Crystal record: Ti3Ru3Co2IrAl3 (Imm2)

Ti3Ru3Co2IrAl3 was built from TiRuCoAl (F-43m; itself a constructed crystal) by replacing 33.3% of the Co by Ir in an ordered pattern.

Structure relaxed by r2SCAN in our DFT code. Also run on that structure: the hybrid HSE06 (VASP). Relaxed separately: PBEsol (our DFT code).

Computing times, on virtual CPUs of a shared AMD EPYC server
Method | k-points | One run
r2SCAN (our DFT code) | 7×7×7 | 2.2 min on 1 CPU
PBEsol (our DFT code) | 7×7×7 | 69 s on 1 CPU
OFR2 (VASP) | 7×7×7 | not given
r2SCAN+rVV10 (VASP) | 7×7×7 | not given
HSE06 (VASP) | 4×4×4 | not given
HSE12s (VASP) | 4×4×4 | not given
One run is the wall time to compute the 12-atom cell from scratch, at fixed geometry with those k-points, plus any analysis of its bands, orbitals and charges, which differs between methods.

The properties listed below are for a state with no moment on Co. Spin-orbit coupling is left out of the properties listed below, though the crystal holds Ir. The density of states is a broadened average over interpolated bands, and can be 20% or more from the value at the Fermi level itself.

The crystal is orthorhombic (Imm2). Its primitive cell in extended XYZ format, in Å:
12
Lattice="0 2.9842 2.9842 5.9715 0 0 -2.9858 5.9667 -2.9826" pbc="T T T"
Al 2.96 0 0
Al 0.012 2.998 -0.013
Al 2.998 5.953 0.015
Ti 0.045 0 0
Ti 2.965 3.008 -0.024
Ti -0.021 5.943 0.026
Ir 4.481 1.492 1.492
Co 1.492 4.477 1.491
Co -1.494 4.474 -1.49
Ru 1.502 1.492 1.492
Ru 4.473 4.482 1.486
Ru 1.488 4.469 -1.484

At 0 K, r2SCAN finds no imaginary vibration at the zone centre. Its r2SCAN energy of mixing from TiRuCoAl and TiRuIrAl in the F-43m structure is +7 meV/atom.

Property | Method and value
Band gap (eV) | r2SCAN gives 0.09, HSE06 gives 0.70, PBEsol gives 0.00
Formation energy (eV/atom) | r2SCAN gives −0.862, PBEsol gives −0.805
Volume per atom (Å³) | r2SCAN gives 13.29, PBEsol gives 13.13
Bulk modulus (GPa) | PBEsol gives 226
Density of states within 0.4 eV of E_F (states/eV per atom) | PBEsol gives 0.20
Shear modulus (GPa) | PBEsol gives 131